Relaxed surfaces of CaNd2ZrN4 (Fmm2)

Miller indices refer to the conventional cell with roughly a = 7.0 Å, b = 9.9 Å, c = 7.0 Å. A slab's termination, or an adsorbate's site, needn't be the most stable one. Unless it was free, the lattice is the bulk crystal's, which may come from another functional.

A (101) slab (5 Ca, 20 N, 10 Nd and 5 Zr atoms), relaxed in r2SCAN with the first 8 atoms held:
40
Lattice="5.0353 0 0 0 9.9209 0 0 0 26.0256" pbc="T T F"
Zr 2.644 0 12.795
Nd 5.015 2.48 12.941
Nd 5.015 7.441 12.941
N 4.725 0 12.98
N 2.448 2.218 12.99
Ca 2.485 4.96 12.953
N 2.448 7.703 12.99
N 4.975 4.96 13.23
Nd 5.02 2.416 7.941
Nd 5.02 7.504 7.941
Ca 2.492 4.96 7.976
N 2.433 2.152 8.065
N 2.433 7.768 8.065
N 4.707 0 8.213
N 4.971 4.96 8.176
Zr 2.664 0 8.362
Zr 0.127 4.96 10.242
N 5.005 2.73 10.348
N 5.005 7.191 10.348
N 2.225 4.96 10.368
Ca 0.026 0 10.533
N 2.516 0 10.511
Nd 2.515 2.555 10.484
Nd 2.515 7.365 10.484
Ca 0.005 0 15.391
Nd 2.517 2.511 15.443
Nd 2.517 7.409 15.443
N 2.493 0 15.468
N 5.019 2.663 15.46
Zr 0.135 4.96 15.488
N 2.224 4.96 15.454
N 5.019 7.258 15.46
Zr 2.649 0 17.571
N 4.696 0 17.729
N 4.931 4.96 17.655
N 2.418 2.184 17.827
N 2.418 7.737 17.827
Nd 5.016 2.451 17.94
Ca 2.482 4.96 17.859
Nd 5.016 7.47 17.94

A (010) slab (3 Ca, 12 N, 6 Nd and 3 Zr atoms), relaxed in r2SCAN with the first 8 atoms held:
24
Lattice="5.0353 0 0 -0.0194 5.0352 0 0 0 28.1832" pbc="T T F"
Zr 4.88 0.155 12.72
N 0.021 2.237 12.72
Ca 2.511 2.514 12.72
N 2.779 5.005 12.72
N 0.021 4.995 14.939
Nd 2.508 0.009 15.201
Nd 5.016 2.527 15.201
N 2.548 2.477 15.463
Ca 0.032 4.984 7.615
N 0.34 2.438 7.795
N 2.579 4.686 7.795
Zr 2.371 2.654 7.883
N 2.516 2.51 9.957
Nd 2.518 0.001 10.225
Nd 5.025 2.517 10.225
N 0.028 4.988 10.517
N 0.255 2.493 17.704
Zr 2.366 2.659 17.677
N 2.524 4.77 17.704
Ca -0.007 5.023 17.698
N 2.57 2.456 19.803
Nd 0.019 2.491 20.087
N 0.047 4.969 20.138
Nd 2.525 5.006 20.087

A (111) slab (3 Ca, 12 N, 6 Nd and 3 Zr atoms), relaxed in r2SCAN with the first 8 atoms held:
24
Lattice="5.0353 0 0 -2.5079 5.5628 0 0 0 27.8563" pbc="T T F"
Ca 2.505 3.282 12.25
N -0.041 3.157 12.497
Nd 0 5.5 13.361
N -0.06 0.148 13.524
Zr 0.136 2.214 14.354
N 2.217 2.131 14.519
N -0.06 4.104 15.532
Nd 2.508 4.36 15.606
Ca 0.01 0.183 7.897
N -0.03 5.559 8.058
Nd 2.54 2.195 8.923
N -0.041 2.341 9.099
Zr 0.143 4.477 9.74
N 2.261 4.449 9.913
N 2.489 0.896 10.997
Nd -0.001 1.077 11.135
Ca 2.491 1.048 16.676
N -0.067 0.947 16.863
Nd -0.032 3.306 18
N 2.443 3.431 18.237
Zr 0.083 0.064 18.702
N 2.235 0.051 18.832
N -0.102 1.741 19.886
Nd 2.464 1.912 20.094
